Relaxed structures: P-4m2 CdZnTe2(100) [zincblende (110)] on F-43m GaN(110)

1 cell of CdZnTe2(100) on 2 of GaN(110), with [010] along [001]; the film is strained by +1.5% and −0.3% in the plane and −0.2% along its normal. The learned potential PET-MAD placed the film on the substrate, for up to three pairs of terminations. DFT then relaxed up to 6 Å on each side of the interface, with the rest of the substrate held and the rest of the film rigid, and the same atoms of each slab alone.

The strained slab of P-4m2 CdZnTe2(100) [zincblende (110)] alone (5 Cd, 10 Te and 5 Zn atoms), relaxed in r2SCAN+rVV10:
20
Lattice="0 4.4965 0 -6.359 0 0 0 0 33.6" pbc="T T F"
Te -0.029 3.626 6.671
Zn -5.281 1.377 7.459
Cd -1.629 3.62 8.983
Te -3.339 1.372 9.19
Te -6.308 3.61 11.29
Zn -4.864 1.361 11.367
Te -3.357 1.355 13.531
Cd -1.655 3.603 13.533
Zn -4.83 1.357 15.744
Te -6.272 3.606 15.743
Te -3.357 1.355 17.955
Cd -1.655 3.603 17.957
Zn -4.83 1.357 20.168
Te -6.272 3.606 20.167
Te -3.357 1.355 22.378
Cd -1.655 3.603 22.38
Zn -4.795 1.363 24.634
Te -6.254 3.612 24.581
Cd -2.113 3.614 26.226
Te -3.538 1.365 26.929

The interface (5 Cd, 24 Ga, 24 N, 10 Te and 5 Zn atoms), relaxed in r2SCAN+rVV10:
68
Lattice="0 4.4965 0 -6.359 0 0 0 0 53.76" pbc="T T F"
N -6.356 3.362 6.968
N -3.177 3.362 6.968
Ga -4.767 2.466 7.196
Ga -1.588 2.466 7.196
Ga -6.357 0.015 8.526
Ga -3.178 0.015 8.526
N -4.768 1.116 8.566
N -1.588 1.116 8.566
Ga -4.768 2.258 10.178
Ga -1.589 2.258 10.178
N -6.358 3.382 10.15
N -3.179 3.382 10.15
Ga -3.179 0 11.743
Ga 0 0 11.743
N -4.769 1.124 11.743
N -1.59 1.124 11.743
Ga -4.769 2.248 13.333
Ga -1.59 2.248 13.333
N -3.179 3.372 13.333
N 0 3.372 13.333
Ga -3.179 0 14.923
Ga 0 0 14.923
N -4.769 1.124 14.923
N -1.59 1.124 14.923
Ga -4.769 2.248 16.513
Ga -1.59 2.248 16.513
N -3.179 3.372 16.513
N 0 3.372 16.513
Ga -3.179 0 18.102
Ga 0 0 18.102
N -4.769 1.124 18.102
N -1.59 1.124 18.102
Ga -4.764 2.249 19.688
Ga -1.596 2.246 19.695
N -3.178 3.375 19.694
N -0.002 3.365 19.677
Ga 0 0.009 21.236
Ga -3.182 0.003 21.287
N -4.768 1.126 21.262
N -1.593 1.128 21.287
N -0.004 3.344 22.827
Ga -4.753 2.253 22.886
Ga -1.608 2.263 22.9
N -3.179 3.375 22.892
Ga -6.319 0.188 24.164
Ga -3.236 0.086 24.44
N -4.784 1.141 24.429
N -1.573 1.078 24.447
Cd -1.431 1.55 26.649
Te -3.077 3.727 26.951
Te -6.082 1.482 28.851
Zn -4.703 3.73 29.012
Cd -1.481 1.472 31.056
Te -3.174 3.721 31.151
Te -6.136 1.47 33.31
Zn -4.694 3.719 33.311
Cd -1.519 1.468 35.523
Te -3.22 3.717 35.521
Te -6.136 1.47 37.733
Zn -4.694 3.719 37.734
Cd -1.519 1.468 39.947
Te -3.22 3.717 39.945
Te -6.136 1.47 42.157
Zn -4.694 3.719 42.158
Te -3.157 3.728 44.309
Cd -1.435 1.48 44.471
Zn -5.106 3.732 46.031
Te -6.22 1.485 46.805

The strained slab of P-4m2 CdZnTe2(100) [zincblende (110)] alone (5 Cd, 10 Te and 5 Zn atoms), relaxed in r2SCAN+rVV10:
20
Lattice="0 4.4965 0 -6.359 0 0 0 0 33.6" pbc="T T F"
Te -3.427 3.73 6.673
Cd -2.004 1.483 7.387
Te -6.148 1.482 9.035
Zn -4.693 3.729 8.96
Te -3.24 3.723 11.21
Cd -1.535 1.473 11.255
Te -6.137 1.466 13.432
Zn -4.694 3.714 13.432
Cd -1.52 1.463 15.645
Te -3.221 3.712 15.643
Te -6.137 1.466 17.855
Zn -4.694 3.714 17.856
Cd -1.52 1.463 20.069
Te -3.221 3.712 20.067
Te -6.137 1.466 22.279
Zn -4.694 3.714 22.279
Te -3.157 3.724 24.431
Cd -1.436 1.476 24.593
Zn -5.107 3.728 26.153
Te -6.22 1.48 26.927
